Relaxed structures: amorphous Al55Si26P19 oxide

A learned potential made each cell by melting and quenching, and DFT then relaxed it at 0 K.

A cell of the glass, with its volume free (Al19O64P7Si9), relaxed in r2SCAN+rVV10:
99
Lattice="10.5608 0 0 0 10.5608 0 0 0 10.5608" pbc="T T T"
O 7.126 7.367 0.043
Si 2.422 9.26 0.005
O 4.322 1.403 0.588
O 1.111 9.923 0.614
O 8.746 5.404 0.654
Al 5.413 2.879 0.772
O 8.714 8.898 0.804
Si 8.554 7.175 0.925
O 10.444 7.267 1.023
O 3.681 9.15 1.071
O 6.37 10.155 1.147
O 9.619 0.878 1.177
O 4.633 4.402 1.156
P 4.05 5.815 1.174
Al 10.155 9.71 1.39
O 2.49 5.487 1.574
Al 4.802 10.475 1.561
O 1.015 2.572 1.674
Si 10.142 2.071 2.227
Al 1.01 6.597 2.226
O 6.063 2.428 2.336
O 4.511 6.711 2.319
O 9.008 3.169 2.398
Al 1.655 3.96 2.437
O 8.265 6.776 2.513
Al 8.887 4.899 2.601
O 0.27 5.042 2.642
O 2.084 8.038 2.715
Al 3.867 8.295 2.897
O 7.025 4.614 3.098
O 10.388 9.475 3.073
O 4.535 9.965 3.192
P 6.289 3.368 3.523
O 10.366 1.412 3.71
Si 0.98 8.7 3.798
O 2.496 3.322 3.859
O 4.829 3.761 4.034
O 0.385 7.152 3.96
Al 7.54 6.777 4.158
O 4.01 1.364 4.565
O 8.945 5.607 4.566
O 7.78 8.512 4.628
O 6.839 2.607 4.696
P 3.695 2.835 4.674
O 4.072 8.259 4.734
O 8.203 0.359 4.933
O 6.102 6.412 4.928
O 1.67 9.356 5.042
Al 4.4 10.118 4.96
Si 9.571 1.323 5.09
Si 10.255 6.314 5.194
P 7.61 9.657 5.59
O 9.263 2.742 5.733
O 3.386 5.798 5.678
O 0.912 5.359 5.755
Al 4.748 6.966 5.752
O 6.084 9.935 5.91
O 3.603 3.169 6.143
O 10.365 0.445 6.202
Al 7.628 2.983 6.217
O 9.96 7.43 6.256
P 2.174 5.828 6.586
Al 2.26 8.961 6.631
O 7.075 4.541 6.705
O 3.751 9.936 6.681
O 8.215 9.423 6.966
O 1.98 7.258 7.085
O 1.475 1.839 7.303
O 4.891 7.596 7.439
P 0.575 0.636 7.526
O 7.263 1.898 7.488
O 7.605 6.858 7.478
Al 2.642 3.106 7.604
Al 8.987 7.938 7.56
Al 5.184 9.387 7.63
O 2.258 4.82 7.721
O 1.235 9.851 7.724
P 7.328 5.423 7.9
O 5.264 0.687 8.633
O 8.596 4.879 8.582
O 10.244 0.856 8.711
O 6.133 5.463 8.828
Si 6.704 1.499 8.905
O 3.403 2.526 9.032
O 9.725 7.862 9.074
O 6.015 8.901 9.131
Al 5.661 7.117 9.321
Si 3.921 1.122 9.543
O 3.07 10.334 9.485
O 7.78 0.475 9.636
O 0.348 5.349 9.721
Al 0.497 7.097 9.834
O 6.371 2.696 9.924
Si 9.499 4.629 9.943
O 2.054 7.849 9.906
Al 9.291 1.37 10.049
O 9.464 3.059 10.129
O 4.299 6.499 10.412
Al 7.169 9.321 10.48

A cell of the glass, with its volume free (Al19O64P7Si9), relaxed in r2SCAN+rVV10:
99
Lattice="10.7334 0 0 0 10.7334 0 0 0 10.7334" pbc="T T T"
Al 8.999 7.897 0.225
O 3.092 3.069 0.261
O 2.44 7.868 0.305
O 5.72 2.538 0.639
Al 8.874 10.614 0.642
O 0.993 5.025 0.793
O 10.463 7.148 0.895
O 7.921 9.153 0.942
Al 9.801 5.421 0.98
O 8.173 6.448 1.121
Al 1.394 6.676 1.179
Si 4.261 2.745 1.284
Al 6.193 9.095 1.393
O 1.246 10.164 1.721
Al 2.426 8.896 1.754
O 3.853 1.253 1.937
O 9.657 0.176 2.165
O 3.907 9.532 2.296
O 5.976 10.655 2.25
Si 7.224 6.572 2.442
O 6.114 7.717 2.366
O 4.293 3.767 2.546
O 9.596 4.516 2.484
P 4.532 0.136 2.739
O 6.454 5.206 2.675
O 1.856 7.524 2.713
P 0.203 10.398 2.82
Si 5.445 4.326 3.55
O 8.307 6.901 3.618
O 0.024 9.123 3.624
O 0.732 0.76 3.728
P 10.282 4.584 3.85
O 6.433 3.08 3.932
O 0.469 5.803 3.876
O 0.442 3.32 3.966
O 4.336 0.358 4.204
Al 0.75 7.552 4.181
O 7.278 0.771 4.588
O 8.304 9.302 4.641
Si 0.833 1.979 4.839
O 4.857 5 4.868
O 9.266 4.586 4.977
Si 8.45 7.674 5.006
O 2.362 2.014 5.223
Si 6.776 2.216 5.203
O 10.003 7.451 5.475
P 7.438 10.255 5.484
Al 3.703 1.057 5.757
O 4.269 7.818 5.82
O 1.633 8.006 5.814
O 6.105 9.657 5.805
O 10.474 1.665 5.963
O 5.378 1.943 6.023
O 7.392 7.371 6.121
O 7.989 2.691 6.178
Al 4.348 5.479 6.442
Si 3.04 8.492 6.568
O 3.073 10.159 6.559
Al 9.287 4.062 6.704
O 2.587 5.392 6.675
Al 5.879 8.034 6.696
O 8.198 10.69 6.736
O 0.369 4.231 6.793
Al 0.218 7.678 6.935
Al 9.129 1.414 7.025
O 5.369 6.524 7.512
O 3.508 1.614 7.575
P 1.393 5.047 7.568
Al 5.014 2.503 7.705
O 4.783 4.202 7.706
O 8.684 5.399 7.67
O 10.523 9.048 7.809
O 0.709 6.381 7.967
O 9.232 2.873 8.2
O 3.052 8.224 8.196
Al 2.927 0.122 8.255
O 6.027 9.052 8.259
O 9.94 0.715 8.613
O 6.376 2.094 8.622
O 1.825 4.343 8.837
Al 5.368 5.415 8.87
Si 0.022 10.051 8.998
P 8.39 5.666 9.139
O 1.529 10.524 9.191
O 4.269 10.554 9.321
O 8.598 7.176 9.378
Si 9.746 2.125 9.537
O 6.979 5.203 9.486
P 5.541 9.761 9.475
Al 3.619 7.582 9.759
O 4.204 6.013 9.967
O 9.347 4.87 10.075
Al 6.692 1.734 10.225
O 6.553 10.654 10.202
O 9.928 9.583 10.347
O 0.276 2.555 10.36
Al 1.596 3.73 10.467
O 8.525 1.531 10.582
O 5.172 8.671 10.569

A cell of the glass, with its volume free (Al19O64P7Si9), relaxed in r2SCAN+rVV10:
99
Lattice="10.8767 0 0 0 10.8767 0 0 0 10.8767" pbc="T T T"
Si 2.866 0.369 0.131
O 8.226 3.986 0.213
O 6.283 2.398 0.363
O 1.138 3.96 0.757
O 4.271 0.775 0.909
O 9.796 10.513 0.878
Si 0.376 9.731 1.011
O 7.284 10.787 1.089
O 9.539 5.966 1.183
O 1.682 10.706 1.158
O 3.505 3.375 1.399
O 3.181 7.78 1.364
Al 5.018 2.463 1.592
Al 5.666 10.732 1.697
P 2.089 3.508 1.914
O 5.253 9.065 1.932
O 0.305 8.56 2.091
Al 8.799 0.374 2.349
O 8.554 2.08 2.32
O 1.493 2.192 2.326
P 4.305 7.962 2.381
P 8.976 6.204 2.539
O 5.104 6.647 2.528
O 8.215 7.572 2.513
O 5.924 3.711 2.603
O 5.472 1.186 2.909
O 7.906 5.123 2.936
Al 7.613 3.212 3.118
O 2.039 4.498 3.056
Al 6.02 5.369 3.284
O 10.426 0.329 3.406
O 7.882 10.15 3.432
O 10.076 6.263 3.559
Al 0.198 7.803 3.649
Al 0.653 1.672 3.758
O 3.784 8.393 3.759
Si 8.157 8.639 3.801
O 1.562 6.882 4.21
Al 5.527 1.763 4.534
O 10.5 2.826 4.509
O 9.664 8.653 4.454
Al 1.908 5.251 4.626
O 7.161 2.444 4.725
O 1.157 9.271 4.662
O 7.194 7.839 4.786
Al 10.57 10.146 4.794
O 1.999 1.32 4.855
O 6.154 5.064 4.947
Al 2.472 8.232 4.895
O 4.173 2.966 5.024
O 3.621 5.618 5.17
O 4.569 0.729 5.703
Si 3.208 1.767 5.781
Si 10.585 3.549 5.945
Al 4.97 4.347 5.946
O 0.99 4.528 5.897
O 10.185 0.094 6.22
O 5.191 7.465 6.168
Al 7.78 2.996 6.319
O 9.1 4.108 6.268
Si 6.638 8.253 6.257
O 6.559 9.846 6.263
P 3.991 6.567 6.422
O 2.81 7.517 6.497
O 6.078 3.278 6.925
O 10.843 2.335 7.143
Al 5.362 10.736 7.113
O 8.477 1.589 7.204
P 9.918 1.09 7.34
O 2.89 2.193 7.263
O 4.381 5.443 7.36
O 7.477 7.703 7.487
O 4.307 9.573 7.721
O 1.713 9.769 7.988
O 9.982 8.329 8.158
O 5.808 1.046 8.271
Si 5.758 2.628 8.432
O 10.242 0.324 8.631
Si 8.495 8.033 8.732
Si 3.083 9.236 8.658
Al 0.183 9.538 8.717
Al 2.859 2.731 8.928
O 7.135 3.232 9.096
O 4.502 3.207 9.172
O 2.993 7.711 9.185
O 2.001 4.23 9.282
O 8.067 9.384 9.539
O 8.399 6.709 9.641
O 10.542 4.76 9.803
O 2.342 1.564 10.096
O 3.291 9.941 10.154
O 8.467 1.565 10.284
P 1.087 4.838 10.301
O 0.7 8.953 10.444
P 7.564 2.754 10.514
Al 9.064 5.408 10.475
Al 8.352 10.692 10.594
Al 2.223 7.762 10.724
O 1.446 6.206 10.796

A cell of the glass, with its volume free (Al20O65P6Si10), relaxed in r2SCAN+rVV10:
101
Lattice="10.6917 0 0 0 10.6917 0 0 0 10.6917" pbc="T T T"
O 4.342 0.674 0.033
Si 9.467 1.586 0.043
Al 2.706 1.414 0.169
O 7.892 8.494 0.169
O 9.574 0.029 0.582
P 7.237 3.359 0.648
O 1.715 10.569 0.585
O 3.805 5.746 0.762
O 5.839 2.968 0.939
O 8.298 2.273 0.97
O 0.061 8.535 0.962
O 3.019 2.736 1.2
O 5.917 7.626 1.152
O 6.19 10.208 1.249
Al 1.136 7.122 1.421
O 7.709 4.576 1.477
Si 7.025 8.798 1.529
Al 0.314 10.247 1.585
O 1.151 5.485 1.933
Al 4.833 6.484 1.924
Al 4.368 3.303 2.102
O 5.348 4.927 2.599
O 1.86 8.166 2.656
O 0.657 3.001 2.879
O 7.827 8.827 2.883
O 0.226 0.517 3.01
Si 6.966 4.863 2.95
Si 1.441 4.447 3.126
O 4.246 7.641 3.096
O 4.984 2.203 3.311
O 7.372 6.263 3.479
P 3.073 8.488 3.519
O 3.296 9.987 3.501
O 2.976 4.144 3.624
P 0.575 1.769 3.831
O 7.247 3.549 3.786
O 9.904 7.155 4.134
Al 8.177 7.638 4.13
O 1.952 1.591 4.449
Si 6.162 2.426 4.366
O 0.643 5.069 4.418
O 7.234 1.333 4.848
O 10.165 2.038 4.82
Al 3.125 0.362 4.921
O 2.795 8.113 4.984
P 10.573 6.211 5.152
Al 3.72 4.106 5.341
O 4.747 0.697 5.454
O 5.398 3.32 5.579
Al 8.658 1.841 5.73
O 4.179 5.703 5.65
O 7.523 8.004 5.664
O 9.501 5.539 5.977
O 0.896 6.91 5.998
Al 3.782 7.189 6.239
O 2.287 10.317 6.294
Al 1.483 8.581 6.388
O 10.574 9.227 6.547
O 8.149 3.28 6.677
O 2.802 3.456 6.702
Si 5.488 0.458 6.851
O 9.06 0.629 6.915
O 5.067 8.235 6.854
Si 6.717 8.399 6.954
O 6.693 10.055 7.103
Al 6.203 3.398 7.216
Al 9.426 4.368 7.276
O 6.454 1.639 7.446
O 2.725 7.871 7.472
Si 10.092 10.181 7.723
O 0.135 3.545 7.777
O 6.603 5.019 7.846
O 4.297 0.058 7.86
Al 2.467 0.363 7.952
O 0.628 0.596 8.157
Al 7.786 0.686 8.3
Si 3.236 3.532 8.265
O 7.105 7.751 8.345
O 4.799 3.317 8.358
Al 4.044 8.813 8.406
O 8.897 5.314 8.731
O 8.757 9.93 8.739
Al 0.301 2.234 8.815
O 2.448 2.094 8.989
O 2.805 4.925 9.1
P 7.44 5.148 9.087
O 2.69 9.727 9.134
O 9.063 1.752 9.183
O 0.095 8.986 9.153
O 4.42 7.18 9.346
O 6.733 0.694 9.827
O 7.402 3.69 9.828
O 5.385 9.304 9.758
Al 6.27 7.65 9.901
Si 3.273 6.203 10.006
O 6.86 6.002 10.168
Al 1.508 9.041 10.154
Al 9.381 9.159 10.221
O 2.022 7.284 10.52
P 5.632 10.644 10.534
O 0.273 2.196 10.638

A cell of the glass, with its volume free (Al19O64P7Si9), relaxed in r2SCAN+rVV10:
99
Lattice="10.7609 0 0 0 10.7609 0 0 0 10.7609" pbc="T T T"
O 7.679 6.012 0.24
O 3.594 8.785 0.41
O 6.028 3.491 0.533
O 0.088 0.235 0.595
O 1.22 2.501 0.636
P 1.382 0.994 0.809
Si 3.931 7.297 0.799
O 4.569 1.709 0.919
Al 7.797 4.254 0.978
Al 1.909 4.032 1.092
O 3.63 3.99 1.253
O 5.388 7.067 1.31
O 7.727 8.371 1.374
P 4.849 3.082 1.507
O 9.654 5.015 1.605
Al 6.977 6.657 1.757
O 2.907 6.733 1.937
O 8.239 2.792 2.08
O 1.785 0.77 2.289
O 6.987 5.054 2.478
O 1.164 4.454 2.61
P 10.478 4.851 2.826
Si 7.604 8.889 2.923
O 5.248 3.048 2.963
O 6.198 9.7 3.061
P 8.589 2.819 3.543
Si 3.526 6.657 3.456
O 7.499 7.338 3.523
O 8.795 9.687 3.572
O 4.407 5.386 3.731
O 3.773 10.641 3.704
Si 2.234 0.319 3.77
O 9.867 3.756 3.762
Al 5.924 4.51 3.804
O 10.515 6.095 3.761
O 4.285 8.046 3.757
Si 4.886 9.492 3.993
O 9.148 1.534 4.06
O 1.334 9.71 4.161
O 2.231 6.747 4.422
O 7.496 3.407 4.462
O 1.795 1.384 4.849
Al 8.764 0.051 4.88
Si 0.781 6.56 4.978
Al 7.908 6.662 5.158
O 0.029 7.985 5.315
O 6.404 5.56 5.395
P 0.566 9.402 5.455
O 5.342 9.574 5.531
O 7.381 0.491 5.779
O 10.245 10.379 5.799
O 8.879 5.325 5.856
O 8.026 8.046 6.14
Al 7.466 4.09 6.345
O 0.908 5.702 6.325
Al 1.705 2.037 6.441
O 5.884 3.257 6.417
Si 6.077 10.654 6.463
O 3.239 2.922 6.614
O 1.616 9.326 6.611
O 3.971 5.405 6.662
O 0.795 3.458 6.843
O 4.932 0.91 6.93
Al 2.419 4.57 6.903
Si 5.482 5.856 6.868
Al 10.113 4.6 7.015
Si 4.732 2.508 7.229
O 8.756 3.338 7.333
O 5.521 7.389 7.274
Al 7.067 8.11 7.551
O 1.686 0.811 7.656
O 6.753 5.191 7.827
O 6.664 9.846 7.808
P 1.692 10.114 8.022
O 9.773 5.561 8.579
O 3.01 9.667 8.586
O 2.572 4.639 8.675
O 4.655 2.692 8.818
O 0.461 9.73 8.812
Al 8.591 2.557 8.93
O 1.562 6.933 8.945
O 7.753 7.455 9.02
O 9.831 1.412 9.053
Al 7.935 5.575 9.227
O 7.131 1.601 9.339
Al 6.98 10.624 9.365
P 2.398 5.822 9.564
Al 0.003 6.474 9.704
Al 10.053 10.681 9.799
O 5.34 0.03 9.991
O 8.289 3.909 10.012
O 8.45 9.873 9.998
Al 5.522 1.942 10.106
O 3.69 6.308 10.204
Al 3.723 10.135 10.157
Al 8.451 8.111 10.527
O 2.456 0.497 10.636
O 1.373 5.321 10.688
O 10.09 7.67 10.651
